Crystal record: Cs2CAs2 (I4/mmm)

This crystal was built from K2CN2 (I4/mmm; itself a constructed crystal) by replacing N by As, then replacing K by Cs.

VASP relaxed the cell in PBEsol, with PBE PAW potentials (C, As, Cs_sv), a 520 eV cutoff, Gaussian smearing of 0.02 eV. That geometry also served for the hybrid HSE06 (VASP). A copy was also relaxed with the machine-learned potential PET-MAD-S 1.6.

Computing times, on virtual CPUs of a shared Intel Xeon server
Method | k-points | One run
PBEsol (VASP) | 5×5×5 | 71 s on 1 CPU
r2SCAN (VASP) | 5×5×5 | 3.5 min on 1 CPU
TASK (VASP) | 5×5×5 | 3.3 min on 1 CPU
SCAN0 (VASP) | 3×3×3 | 2.5 min on 2 CPUs
HSE06 (VASP) | 3×3×3 | 2.8 min on 2 CPUs
PET-MAD-S 1.6 | n/a | under 1 s on 1 CPU
One run is the wall time to compute the 5-atom cell from scratch, at fixed geometry with those k-points, plus any analysis of its bands, orbitals and charges, which differs between methods.

A machine-learned potential finds that this structure, once disturbed, distorts and gains at least 98 meV per atom. The formation energy's elemental references include diamond-cubic C. Optical values are for the mean permittivity over polarisations, from direct transitions, broadened by 0.1 eV or more, and lack excitons, local fields and phonons. They have a k-mesh of their own (12×12×12), which can leave them a few per cent off. For HSE06 they come from the transitions of PBEsol, all moved by the difference between the direct gaps, which can jump by a few tenths of an eV where that gap changes its k-point or its bands. The onset of absorption is not the band gap. In tests on known crystals, it was typically 23% too low in PBEsol and 8% too low in r2SCAN, but 9% too high with the hybrid HSE06.

The crystal is tetragonal (I4/mmm). Its primitive cell in extended XYZ format, in Å:
5
Lattice="-3.5512 3.5512 5.1381 3.5512 -3.5512 5.1381 3.5512 3.5512 -5.1381" pbc="T T T"
C 0 0 0
As 0 0 1.775
As 0 0 8.501
Cs 0 3.551 2.569
Cs 3.551 0 2.569

At 0 K, PBEsol finds a vibration that is very soft or unstable. In PBEsol it is unstable against its elements.

Property | Method and value
Band gap (eV) | PBEsol gives 1.34, HSE06 gives 1.98
Formation energy (eV/atom) | PBEsol gives 0.142, PET-MAD-S 1.6 gives −0.008
Volume per atom (Å³) | PBEsol gives 51.84, PET-MAD-S 1.6 gives 54.07
Onset of strong absorption (10 per μm), in eV | PBEsol gives 1.78, HSE06 gives 2.31

In PBEsol the gap is indirect; the valence edge is mainly As p; the conduction edge is mainly C p. SCAN0 typically makes a semiconductor's gap 0.7 eV too wide. The hybrid SCAN0 in the program VASP disagrees on the band gap, giving 2.77 eV. Local-orbital PBEsol+D3(BJ) in the program SIESTA has no result, as it relaxes the crystal to another structure.